Relaxed structures: P63/mmc Nb2AlC(0001) on Fddd TiSi2(010)

7 cells of Nb2AlC(0001) on 3 of TiSi2(010), with [1-540] along [30-1]; the film is strained by +3.9% and +1.0% in the plane and −2.1% along its normal. The learned potential PET-MAD placed the film on the substrate, for up to three pairs of terminations. DFT then relaxed up to 6 Å on each side of the interface, with the rest of the substrate held and the rest of the film rigid, and the same atoms of each slab alone.

The interface (14 Al, 14 C, 28 Nb, 36 Si and 18 Ti atoms), relaxed in r2SCAN+rVV10:
110
Lattice="7.1659 4.2541 0 -7.1659 4.2541 0 0 0 38.4" pbc="T T F"
Si -1.204 2.115 6.941
Si -3.593 6.37 6.941
Si 1.184 6.37 6.941
Ti -7.161 4.252 7.474
Ti -2.383 4.252 7.474
Ti 2.394 4.252 7.474
Si -3.583 2.13 8.216
Si 1.194 2.13 8.216
Si -1.194 6.384 8.216
Si -4.775 4.255 8.62
Si 0.002 4.255 8.62
Si 4.779 4.255 8.62
Ti -1.197 2.128 9.548
Ti 3.581 2.128 9.548
Ti 1.192 6.383 9.548
Si -0.001 0.001 10.231
Si -2.389 4.255 10.231
Si 2.388 4.255 10.231
Si 1.191 2.126 10.788
Si -1.198 6.38 10.788
Si 3.579 6.38 10.788
Ti -4.777 4.255 11.521
Ti 0 4.255 11.521
Ti 4.777 4.255 11.521
Si -1.194 2.127 12.246
Si 3.583 2.127 12.246
Si 1.194 6.381 12.246
Si 0 0 12.867
Si -2.389 4.254 12.867
Si 2.389 4.254 12.867
Ti 1.189 2.136 13.606
Ti -1.195 6.381 13.565
Ti 3.579 6.372 13.627
Si -4.788 4.245 14.302
Si -0.016 4.248 14.289
Si 4.793 4.264 14.325
Si 3.581 2.147 14.904
Si -1.202 2.116 14.95
Si 1.172 6.357 14.95
Ti -7.124 4.259 15.644
Ti -2.431 4.256 15.552
Ti 2.411 4.262 15.713
Si -1.296 6.466 16.098
Si 1.36 2.02 16.175
Si -3.742 2.288 16.303
Si -0.88 4.647 17.432
Ti -1.278 2.063 17.641
Ti 3.676 2.286 17.651
Ti 1.195 6.175 17.713
Si -0.955 7.914 17.942
Si -5.846 4.741 18.024
Si 3.656 4.859 18.009
Si 0.957 3.4 18.06
Si -3.151 4.027 18.064
Nb -1.1 4.856 20.036
Nb -0.012 1.863 20.134
Nb -3.161 2.425 20.106
Nb 4.976 3.695 20.141
Nb -4.182 5.437 20.127
Nb 1.99 4.325 20.16
Nb 0.866 7.366 20.165
C -1.45 3.086 21.317
C -4.535 3.652 21.346
C 0.568 5.502 21.342
C -2.466 6.077 21.316
C 1.641 2.453 21.36
C 6.713 4.306 21.369
C 3.67 4.898 21.411
Nb -1.789 1.268 22.547
Nb 3.325 3.056 22.555
Nb 0.241 3.691 22.557
Nb -2.813 4.279 22.552
Nb -5.894 4.895 22.584
Nb 2.282 6.117 22.557
Nb -0.795 6.699 22.554
Al -0.08 1.877 24.76
Al -3.151 2.485 24.76
Al 5.039 3.7 24.76
Al 1.967 4.308 24.76
Al -1.103 4.916 24.76
Al -4.175 5.524 24.76
Al 0.944 7.347 24.76
Nb -1.789 1.258 26.952
Nb 3.329 3.081 26.952
Nb 0.258 3.689 26.952
Nb -2.813 4.297 26.952
Nb -5.884 4.904 26.952
Nb 2.306 6.12 26.952
Nb -0.765 6.728 26.952
C 1.619 2.471 28.162
C -1.452 3.079 28.162
C -4.524 3.687 28.162
C 6.737 4.294 28.162
C 3.666 4.902 28.162
C 0.595 5.51 28.162
C -2.476 6.117 28.162
Nb -0.089 1.861 29.374
Nb -3.16 2.469 29.374
Nb 5.029 3.684 29.374
Nb 1.958 4.292 29.374
Nb -1.113 4.899 29.374
Nb -4.184 5.507 29.374
Nb 0.935 7.33 29.374
Al -1.792 1.251 31.546
Al 3.327 3.074 31.546
Al 0.256 3.682 31.546
Al -2.815 4.29 31.546
Al -5.886 4.897 31.546
Al 2.303 6.113 31.546
Al -0.768 6.72 31.546

The strained slab of P63/mmc Nb2AlC(0001) alone (14 Al, 14 C and 28 Nb atoms), relaxed in r2SCAN+rVV10:
56
Lattice="7.1659 4.2541 0 -7.1659 4.2541 0 0 0 25.6" pbc="T T F"
Nb -0.111 1.834 7.101
Nb -3.182 2.442 7.101
Nb 5.008 3.658 7.101
Nb 1.936 4.265 7.101
Nb -1.135 4.873 7.101
Nb -4.206 5.481 7.101
Nb 0.913 7.304 7.101
C 1.589 2.445 8.224
C -1.482 3.053 8.224
C -4.553 3.661 8.224
C 6.708 4.269 8.224
C 3.637 4.876 8.224
C 0.565 5.484 8.224
C -2.506 6.092 8.224
Nb -1.832 1.23 9.461
Nb 3.287 3.053 9.461
Nb 0.216 3.661 9.461
Nb -2.855 4.269 9.461
Nb -5.926 4.876 9.461
Nb 2.263 6.092 9.461
Nb -0.808 6.699 9.461
Al -0.107 1.858 11.679
Al -3.178 2.466 11.679
Al 5.011 3.681 11.679
Al 1.94 4.289 11.679
Al -1.131 4.896 11.679
Al -4.202 5.504 11.679
Al 0.916 7.327 11.679
Nb -1.817 1.239 13.871
Nb 3.302 3.062 13.871
Nb 0.231 3.67 13.871
Nb -2.84 4.277 13.871
Nb -5.911 4.885 13.871
Nb 2.278 6.1 13.871
Nb -0.793 6.708 13.871
C 1.591 2.451 15.081
C -1.48 3.059 15.081
C -4.551 3.667 15.081
C 6.71 4.275 15.081
C 3.638 4.882 15.081
C 0.567 5.49 15.081
C -2.504 6.098 15.081
Nb -0.116 1.841 16.293
Nb -3.188 2.449 16.293
Nb 5.002 3.664 16.293
Nb 1.931 4.272 16.293
Nb -1.14 4.88 16.293
Nb -4.211 5.488 16.293
Nb 0.907 7.311 16.293
Al -1.819 1.231 18.465
Al 3.299 3.055 18.465
Al 0.228 3.662 18.465
Al -2.843 4.27 18.465
Al -5.914 4.878 18.465
Al 2.276 6.093 18.465
Al -0.795 6.701 18.465
